Relaxed surfaces of Na2VCl6 (R-3)

Miller indices refer to the conventional cell with roughly a = 6.7 Å, c = 16.7 Å. A slab's termination, or an adsorbate's site, needn't be the most stable one. Unless it was free, the lattice is the bulk crystal's, which may come from another functional.

A (0001) slab (12 Cl, 4 Na and 2 V atoms, net moment 2 μB), relaxed in r2SCAN+rVV10:
18
Lattice="6.6 0 0 -3.2843 5.7599 0 0 0 23.0324" pbc="T T F"
Cl -0.739 1.564 7.409
Cl 2.254 4.055 7.384
Cl -1.375 5.381 7.398
Na 3.335 1.739 8.44
V 3.35 5.571 8.743
Na 0.052 3.643 9.09
Cl 4.771 0.005 10.101
Cl 1.134 1.32 10.111
Cl 4.119 3.824 10.087
Cl -1.039 2.08 12.921
Cl 1.924 3.396 12.931
Cl -0.709 5.337 12.945
Na 3.358 5.517 13.942
V 0.06 3.589 14.289
Na 3.36 1.661 14.593
Cl 0.834 1.836 15.623
Cl -1.814 3.779 15.634
Cl 1.157 5.105 15.649

A (10-17) slab (30 Cl, 10 Na and 5 V atoms, net moment 5 μB), relaxed in r2SCAN+rVV10:
45
Lattice="6.6305 0 0 -3.2684 14.443 0 0 0 27.1776" pbc="T T F"
Cl -2.046 13.443 7.545
Cl 4.759 0.126 7.916
Cl 0.771 2.047 8.566
Na 0.095 12.516 9.178
V -3.219 14.353 9.233
Na 3.351 1.873 9.537
Cl 4.469 4.432 9.507
Cl 2.682 12.312 9.962
Cl 1.491 5.665 10.059
Cl -1.358 14.192 10.665
Cl 4.179 7.412 10.822
Na 0.072 3.395 10.873
Cl 5.531 0.924 11.012
V 3.394 5.283 11.364
Cl 1.205 9.662 11.755
Cl 2.614 3.202 11.946
Na 0.086 7.14 11.871
Cl -1.789 10.888 12.262
Cl 5.298 4.921 12.661
Cl 0.843 12.688 12.967
Cl 2.31 6.153 13.219
Na 3.385 8.665 13.225
V 0.092 10.605 13.589
Cl 1.143 0.614 13.959
Na 3.429 12.545 13.953
Cl -0.659 8.522 14.211
Cl 4.785 1.846 14.516
Cl 1.973 10.322 14.915
Cl 0.839 3.565 15.231
Na 0.098 14.07 15.306
Cl -1.021 11.547 15.422
V 0.058 1.484 15.813
Cl 4.552 5.843 16.166
Na 3.381 3.372 16.304
Cl 2.635 13.798 16.355
Cl 1.542 7.018 16.513
Cl 1.961 1.101 17.119
Cl 4.133 8.898 17.216
Na 0.102 4.894 17.641
Cl 5.614 2.335 17.671
V 3.403 6.857 17.944
Na 0.09 8.694 18
Cl 2.681 4.72 18.612
Cl -1.307 6.641 19.261
Cl 2.23 7.767 19.633

A (01-15) slab (24 Cl, 8 Na and 4 V atoms, net moment 4 μB), relaxed in r2SCAN+rVV10:
36
Lattice="6.6305 0 0 3.178 11.0403 0 0 0 27.4512" pbc="T T F"
Cl 5.577 9.093 7.445
Cl 8.378 7.568 8.263
Na 3.165 9.863 8.458
Cl 5.449 6.255 9.007
V 6.474 8.333 9.404
Cl 7.492 10.307 9.851
Cl 2.379 4.047 10.216
Na 3.16 6.702 10.514
Cl 4.575 9.045 10.583
Na 6.496 4.836 11.088
Cl 5.097 2.469 11.228
Cl 7.313 7.46 11.406
Cl 2.067 1.296 11.868
V 3.167 3.291 12.272
Cl 4.228 5.292 12.667
Cl 8.971 10.158 13.153
Cl 1.271 4.133 13.338
Na 6.5 1.812 13.581
Na 6.399 10.819 13.87
Cl 4.997 8.498 14.113
Cl 3.927 2.472 14.298
Cl 8.671 7.339 14.785
V 3.101 9.34 15.179
Cl 1.023 0.295 15.583
Cl 5.586 5.171 16.045
Cl 7.801 10.162 16.223
Na 6.403 7.795 16.363
Cl 1.693 3.586 16.868
Na 3.108 5.929 16.937
Cl 3.889 8.584 17.235
Cl 5.407 2.323 17.6
V 6.424 4.298 18.047
Cl 7.45 6.376 18.444
Na 3.103 2.768 18.994
Cl 4.52 5.063 19.188
Cl 7.322 3.538 20.006

A (10-14) slab (24 Cl, 8 Na and 4 V atoms, net moment 4 μB), relaxed in r2SCAN+rVV10:
36
Lattice="6.6305 0 0 0.0008 9.3971 0 0 0 28.8191" pbc="T T F"
Cl 1.238 8.974 7.489
Cl 4.738 0.421 8.096
Cl 0.709 2.244 9.242
V 0.024 9.357 9.256
Cl 6.016 7.166 9.509
Na 3.359 6.896 9.893
Na 3.313 1.715 10.012
Cl 4.439 4.231 10.695
Cl 1.847 8.919 10.724
Cl 5.457 0.479 11.283
Cl 1.491 5.243 11.462
Na 0.031 2.834 11.796
Cl 4.074 6.828 12.681
Cl 2.624 2.439 12.82
V 3.355 4.57 12.755
Na 0.062 6.516 13.409
Cl 5.303 4.046 13.872
Cl 1.238 8.897 14.142
Cl 2.215 5.057 14.677
Cl 4.779 0.512 14.948
Na 3.391 7.439 15.411
Cl 0.828 2.118 16
Cl 6.009 7.126 16.138
V 0.098 9.385 16.064
Na 3.421 1.723 17.023
Cl 1.962 8.712 17.357
Cl 4.626 4.078 17.537
Cl 5.644 0.327 18.124
Cl 1.606 5.036 18.095
Na 0.14 2.843 18.807
Na 0.094 7.059 18.926
Cl 4.068 6.789 19.31
Cl 2.743 2.314 19.577
V 3.429 4.598 19.563
Cl 5.345 4.137 20.723
Cl 2.215 4.98 21.33

A (0001) slab (18 Cl, 6 Na and 3 V atoms, net moment 3 μB), relaxed in r2SCAN+rVV10 with the first 9 atoms held:
27
Lattice="6.6 0 0 -3.2843 5.7599 0 0 0 28.5262" pbc="T T F"
Cl -1.077 2.103 12.904
Cl 1.926 3.353 12.917
Cl -0.671 5.361 12.933
Na 3.357 5.517 13.839
V 0.059 3.589 14.263
Na 3.36 1.66 14.687
Cl 0.789 1.816 15.594
Cl -1.808 3.824 15.609
Cl 1.194 5.074 15.622
Cl -0.739 1.564 7.409
Cl 2.254 4.055 7.384
Cl -1.375 5.381 7.398
Na 3.335 1.739 8.44
V 3.35 5.571 8.743
Na 0.052 3.643 9.09
Cl 4.771 0.005 10.101
Cl 1.134 1.32 10.111
Cl 4.119 3.824 10.087
Cl 2.268 0.097 18.415
Cl 5.23 1.413 18.425
Cl 2.598 3.354 18.439
Na 0.065 3.534 19.436
V 3.367 1.606 19.783
Na 3.382 5.438 20.087
Cl 1.493 1.796 21.128
Cl 4.463 3.122 21.142
Cl 0.856 5.613 21.117
